Relaxed structures: P-3m1 MgAl2C2(0001) on Pm-3m BaSnO3(100)

5 cells of MgAl2C2(0001) on 3 of BaSnO3(100), with [1-100] along [011]; the film is strained by +3.9% and +0.0% in the plane and −0.7% along its normal. The learned potential PET-MAD placed the film on the substrate, for up to three pairs of terminations. DFT then relaxed up to 6 Å on each side of the interface, with the rest of the substrate held and the rest of the film rigid, and the same atoms of each slab alone.

The interface (40 Al, 15 Ba, 40 C, 20 Mg, 45 O and 15 Sn atoms), relaxed in r2SCAN+rVV10:
175
Lattice="4.1233 4.1233 0 -8.2465 4.1233 0 0 0 56" pbc="T T F"
O -2.065 2.06 7.09
O 2.059 2.06 7.09
O -2.065 6.183 7.09
Ba -8.245 4.122 7.214
Ba -4.122 4.122 7.214
Ba 0.001 4.122 7.214
Sn -2.063 2.059 9.129
Sn 2.06 2.059 9.129
Sn -2.063 6.183 9.129
O 0 2.06 9.15
O -6.184 4.122 9.15
O -2.061 4.122 9.15
O 2.062 4.122 9.15
O -4.123 6.183 9.15
O 0 6.183 9.15
O -2.063 2.062 11.2
O 2.061 2.062 11.2
Ba -4.126 4.12 11.229
Ba -0.002 4.12 11.229
Ba 4.121 4.12 11.229
O -2.063 6.185 11.2
O -4.123 2.062 13.263
Sn -2.062 2.062 13.263
O 0 2.062 13.263
Sn 2.062 2.062 13.263
O -6.185 4.123 13.263
O -2.062 4.123 13.263
O 2.062 4.123 13.263
O -4.123 6.185 13.263
Sn -2.062 6.185 13.263
Ba 0 0 15.324
O -2.062 2.062 15.324
O 2.062 2.062 15.324
Ba -4.123 4.123 15.324
Ba 0 4.123 15.324
O -2.062 6.185 15.324
O -4.123 2.062 17.386
Sn -2.062 2.062 17.386
O 0 2.062 17.386
Sn 2.062 2.062 17.386
O -6.185 4.123 17.386
O -2.062 4.123 17.386
O 2.062 4.123 17.386
O -4.123 6.185 17.386
Sn -2.062 6.185 17.386
Ba 0 0 19.448
O -2.062 2.062 19.448
O 2.062 2.062 19.448
Ba -4.123 4.123 19.448
Ba 0 4.123 19.448
O -2.062 6.185 19.448
O -2.073 4.141 21.421
Sn -2.059 2.08 21.512
O 0.006 2.055 21.508
O -6.166 4.104 21.493
Sn -6.181 6.177 21.521
Sn -2.066 6.178 21.505
O -0.004 6.179 21.543
O 2.068 4.129 21.577
O -4.123 6.182 21.561
Ba -0.013 4.138 23.422
O -2.072 2.373 23.56
Ba -8.142 4.079 23.593
Ba -4.188 4.151 23.607
O -6.203 5.996 23.609
O -2.059 6.127 23.657
O 2.092 4.199 24.949
Sn -2.076 2.02 25.571
Sn 1.963 2.341 25.626
O -0.028 1.822 25.693
O 0.043 5.561 25.718
Sn -1.991 6.052 25.73
O -2.566 4.067 25.792
O -5.923 3.972 25.875
O -4.197 6.426 25.898
Al 0.486 5.001 27.515
Al -0.034 1.646 27.604
Al -5.907 3.752 27.712
Al -2.732 4.141 27.675
Al -4.647 6.656 27.716
C 1.437 3.042 27.834
C -2.053 2.177 27.908
C -1.389 5.666 28.093
C -7.747 4.035 28.436
C -4.448 4.79 28.484
Mg 2.645 4.456 29.547
Mg -4.167 2.87 29.731
Mg -6.415 5.378 29.72
Mg -3.074 6.124 29.733
Mg -0.831 3.642 29.802
C 0.565 4.975 31.23
C -0.251 1.713 31.269
C -5.995 3.307 31.335
C -2.685 4.134 31.298
C -5.203 6.633 31.32
Al -2.158 2.221 31.724
Al 1.159 3.083 31.726
Al -4.611 4.727 31.713
Al -3.798 8.027 31.674
Al -1.32 5.542 31.771
Al -0.242 1.675 33.448
Al -6.015 3.324 33.448
Al -2.716 4.149 33.448
Al 0.583 4.973 33.448
Al -5.19 6.622 33.448
C -2.151 2.24 33.902
C 1.148 3.064 33.902
C -4.625 4.713 33.902
C -1.326 5.538 33.902
C -3.8 8.012 33.902
Mg -4.09 2.775 35.455
Mg -0.791 3.6 35.455
Mg 2.508 4.424 35.455
Mg -6.564 5.249 35.455
Mg -3.265 6.074 35.455
C -0.255 1.663 37.008
C -6.028 3.312 37.008
C -2.729 4.137 37.008
C 0.57 4.962 37.008
C -5.203 6.611 37.008
Al -2.164 2.228 37.461
Al 1.134 3.052 37.461
Al -4.638 4.702 37.461
Al -1.339 5.526 37.461
Al -3.813 8 37.461
Al -0.242 1.675 39.169
Al -6.015 3.324 39.169
Al -2.716 4.149 39.169
Al 0.583 4.973 39.169
Al -5.19 6.622 39.169
C -2.151 2.24 39.623
C 1.148 3.064 39.623
C -4.625 4.713 39.623
C -1.326 5.538 39.623
C -3.8 8.012 39.623
Mg -4.09 2.775 41.176
Mg -0.791 3.6 41.176
Mg 2.508 4.424 41.176
Mg -6.564 5.249 41.176
Mg -3.265 6.074 41.176
C -0.255 1.663 42.728
C -6.028 3.312 42.728
C -2.729 4.137 42.728
C 0.57 4.962 42.728
C -5.203 6.611 42.728
Al -2.164 2.228 43.182
Al 1.134 3.052 43.182
Al -4.638 4.702 43.182
Al -1.339 5.526 43.182
Al -3.813 8 43.182
Al -0.26 1.658 44.896
Al -6.032 3.307 44.896
Al -2.734 4.131 44.896
Al 0.565 4.956 44.896
Al -5.208 6.606 44.896
C -2.169 2.224 45.346
C 1.129 3.048 45.346
C -4.643 4.697 45.346
C -1.345 5.522 45.346
C -3.819 7.996 45.346
Mg -4.152 2.718 46.903
Mg -0.853 3.543 46.903
Mg 2.446 4.367 46.903
Mg -6.626 5.192 46.903
Mg -3.327 6.017 46.903
C -0.358 1.566 48.501
C -6.131 3.215 48.501
C -2.832 4.04 48.501
C 0.466 4.864 48.501
C -5.306 6.514 48.501
Al -2.271 2.125 48.912
Al 1.028 2.95 48.912
Al -4.745 4.599 48.912
Al -1.446 5.424 48.912
Al -3.92 7.898 48.912

The strained slab of P-3m1 MgAl2C2(0001) alone (40 Al, 40 C and 20 Mg atoms), relaxed in r2SCAN+rVV10:
100
Lattice="4.1233 4.1233 0 -8.2465 4.1233 0 0 0 34.56" pbc="T T F"
Al -0.123 1.79 6.693
Al -5.896 3.44 6.692
Al -2.597 4.264 6.693
Al 0.702 5.089 6.693
Al -5.071 6.738 6.693
C -2.036 2.352 7.095
C 1.263 3.176 7.095
C -7.809 4.001 7.094
C -4.51 4.825 7.094
C -1.211 5.651 7.095
Mg -4.019 2.842 8.682
Mg -0.72 3.667 8.682
Mg 2.579 4.491 8.682
Mg -6.493 5.316 8.682
Mg -3.194 6.141 8.682
C -0.232 1.68 10.249
C -6.004 3.329 10.249
C -2.706 4.154 10.249
C 0.593 4.979 10.249
C -5.18 6.628 10.249
Al -2.138 2.248 10.698
Al 1.16 3.072 10.698
Al -4.612 4.721 10.698
Al -1.314 5.546 10.698
Al -3.788 8.02 10.698
Al -0.233 1.678 12.412
Al -6.006 3.328 12.412
Al -2.707 4.152 12.412
Al 0.591 4.977 12.412
Al -5.181 6.626 12.412
C -2.143 2.243 12.866
C 1.156 3.068 12.866
C -4.616 4.717 12.866
C -1.318 5.542 12.866
C -3.792 8.016 12.866
Mg -4.081 2.779 14.419
Mg -0.782 3.603 14.419
Mg 2.516 4.428 14.419
Mg -6.555 5.253 14.419
Mg -3.256 6.077 14.419
C -0.246 1.667 15.971
C -6.019 3.316 15.971
C -2.72 4.141 15.971
C 0.578 4.965 15.971
C -5.194 6.615 15.971
Al -2.155 2.231 16.425
Al 1.143 3.056 16.425
Al -4.63 4.705 16.425
Al -1.331 5.53 16.425
Al -3.805 8.004 16.425
Al -0.233 1.678 18.132
Al -6.006 3.328 18.132
Al -2.707 4.152 18.132
Al 0.591 4.977 18.132
Al -5.181 6.626 18.132
C -2.143 2.243 18.587
C 1.156 3.068 18.587
C -4.616 4.717 18.587
C -1.318 5.542 18.587
C -3.792 8.016 18.587
Mg -4.081 2.779 20.14
Mg -0.782 3.603 20.14
Mg 2.516 4.428 20.14
Mg -6.555 5.253 20.14
Mg -3.256 6.077 20.14
C -0.246 1.667 21.692
C -6.019 3.316 21.692
C -2.72 4.141 21.692
C 0.578 4.965 21.692
C -5.194 6.615 21.692
Al -2.155 2.231 22.146
Al 1.143 3.056 22.146
Al -4.63 4.705 22.146
Al -1.331 5.53 22.146
Al -3.805 8.004 22.146
Al -0.251 1.661 23.86
Al -6.024 3.311 23.86
Al -2.725 4.135 23.86
Al 0.573 4.96 23.86
Al -5.199 6.609 23.86
C -2.161 2.227 24.31
C 1.138 3.052 24.31
C -4.635 4.701 24.31
C -1.336 5.526 24.31
C -3.81 8 24.31
Mg -4.143 2.722 25.866
Mg -0.845 3.546 25.866
Mg 2.454 4.371 25.866
Mg -6.617 5.196 25.866
Mg -3.318 6.02 25.866
C -0.35 1.569 27.465
C -6.122 3.219 27.465
C -2.824 4.043 27.465
C 0.475 4.868 27.465
C -5.298 6.517 27.465
Al -2.262 2.129 27.876
Al 1.036 2.954 27.876
Al -4.736 4.603 27.876
Al -1.438 5.428 27.876
Al -3.912 7.902 27.876

The interface (40 Al, 15 Ba, 40 C, 20 Mg, 45 O and 15 Sn atoms), relaxed in r2SCAN+rVV10:
175
Lattice="4.1233 4.1233 0 -8.2465 4.1233 0 0 0 56" pbc="T T F"
Sn -2.063 2.06 7.015
O -0.001 2.059 6.997
Sn 2.06 2.06 7.015
O -6.182 4.122 6.997
O -2.059 4.122 6.997
O 2.064 4.122 6.997
O -4.124 6.182 6.997
Sn -2.063 6.184 7.015
O -0.001 6.182 6.997
O -2.062 2.061 9.041
O 2.062 2.061 9.041
Ba -4.125 4.12 8.988
Ba -0.002 4.12 8.988
O -2.062 6.184 9.041
Ba -4.125 8.243 8.988
O -4.123 2.061 11.097
Sn -2.061 2.06 11.103
O 0.001 2.061 11.097
O -6.183 4.122 11.098
O -2.059 4.122 11.098
O 2.064 4.122 11.098
Sn -6.184 6.183 11.103
O -4.122 6.184 11.097
Sn -2.061 6.183 11.103
Ba 0 0 13.158
O -2.062 2.062 13.158
O 2.062 2.062 13.158
Ba -4.123 4.123 13.158
Ba 0 4.123 13.158
O -2.062 6.185 13.158
O -4.123 2.062 15.22
Sn -2.062 2.062 15.22
O 0 2.062 15.22
Sn 2.062 2.062 15.22
O -6.185 4.123 15.22
O -2.062 4.123 15.22
O 2.062 4.123 15.22
O -4.123 6.185 15.22
Sn -2.062 6.185 15.22
Ba 0 0 17.281
O -2.062 2.062 17.281
O 2.062 2.062 17.281
Ba -4.123 4.123 17.281
Ba 0 4.123 17.281
O -2.062 6.185 17.281
O -4.123 2.062 19.343
Sn -2.062 2.062 19.343
O 0 2.062 19.343
Sn 2.062 2.062 19.343
O -6.185 4.123 19.343
O -2.062 4.123 19.343
O 2.062 4.123 19.343
O -4.123 6.185 19.343
Sn -2.062 6.185 19.343
Ba 0 0.001 21.339
O -2.103 2.098 21.44
O 2.068 2.069 21.391
Ba -4.117 4.119 21.363
Ba -0.006 4.132 21.362
O -2.028 6.146 21.44
O 0.003 2.092 23.398
Sn 2.059 2.063 23.429
O -6.158 4.131 23.399
O 2.047 4.123 23.425
O -4.128 6.174 23.427
Sn -2.052 2.061 23.512
Sn -2.067 6.199 23.513
O -4.12 2.089 23.607
O -2.039 4.13 23.606
Ba 0.005 0.011 25.25
Ba 0.052 4.084 25.394
Ba -4.167 4.179 25.397
O 2.031 2.037 25.523
O -1.883 1.884 25.646
O -2.246 6.369 25.648
Al 2.058 2.068 27.402
Al -1.5 1.499 27.516
Al -2.636 6.758 27.518
C 3.429 3.438 27.993
C 0.107 2.592 28.12
C -5.666 4.242 28.121
Al -3.804 3.605 28.343
Al -0.53 4.456 28.338
C -3.264 1.718 28.463
C -2.417 4.993 28.465
Mg 0.643 0.654 29.371
Mg 1.693 3.836 29.644
Mg -4.423 5.829 29.645
Mg -1.921 2.827 30.029
Mg -1.308 6.334 30.032
C 1.882 1.895 31.346
C -1.462 1.041 31.408
C -3.959 3.445 31.413
C -0.69 4.3 31.414
C -3.095 6.796 31.408
Al -0.011 2.413 31.801
Al 3.27 3.283 31.836
Al -5.847 4.124 31.8
Al -2.606 4.859 31.835
Al 0.724 5.653 31.835
Al -1.465 1.02 33.55
Al 1.833 1.845 33.55
Al -3.939 3.494 33.55
Al -0.641 4.319 33.55
Al -3.115 6.793 33.55
C -0.076 2.41 34.004
C 3.223 3.235 34.004
C -5.848 4.059 34.004
C -2.55 4.884 34.004
C 0.749 5.709 34.004
Mg 0.46 0.471 35.557
Mg -2.014 2.945 35.557
Mg 1.284 3.77 35.557
Mg -4.488 5.419 35.557
Mg -1.19 6.244 35.557
C -1.478 1.009 37.11
C 1.82 1.833 37.11
C -3.952 3.483 37.11
C -0.654 4.307 37.11
C -3.128 6.781 37.11
Al -0.089 2.398 37.563
Al 3.21 3.223 37.563
Al -5.861 4.047 37.563
Al -2.563 4.872 37.563
Al 0.736 5.697 37.563
Al -1.465 1.02 39.271
Al 1.833 1.845 39.271
Al -3.939 3.494 39.271
Al -0.641 4.319 39.271
Al -3.115 6.793 39.271
C -0.076 2.41 39.725
C 3.223 3.235 39.725
C -5.848 4.059 39.725
C -2.55 4.884 39.725
C 0.749 5.709 39.725
Mg 0.46 0.471 41.278
Mg -2.014 2.945 41.278
Mg 1.284 3.77 41.278
Mg -4.488 5.419 41.278
Mg -1.19 6.244 41.278
C -1.478 1.009 42.83
C 1.82 1.833 42.83
C -3.952 3.483 42.83
C -0.654 4.307 42.83
C -3.128 6.781 42.83
Al -0.089 2.398 43.284
Al 3.21 3.223 43.284
Al -5.861 4.047 43.284
Al -2.563 4.872 43.284
Al 0.736 5.697 43.284
Al -1.483 1.003 44.998
Al 1.815 1.828 44.998
Al -3.957 3.477 44.998
Al -0.659 4.302 44.998
Al -3.133 6.776 44.998
C -0.094 2.394 45.448
C 3.204 3.219 45.448
C -5.867 4.043 45.448
C -2.568 4.868 45.448
C 0.73 5.693 45.448
Mg 0.398 0.415 47.005
Mg -2.076 2.889 47.005
Mg 1.222 3.713 47.005
Mg -4.551 5.362 47.005
Mg -1.252 6.187 47.005
C -1.582 0.912 48.603
C 1.717 1.736 48.603
C -4.056 3.386 48.603
C -0.757 4.21 48.603
C -3.231 6.684 48.603
Al -0.196 2.296 49.014
Al 3.103 3.12 49.014
Al -5.968 3.945 49.014
Al -2.67 4.77 49.014
Al 0.629 5.594 49.014
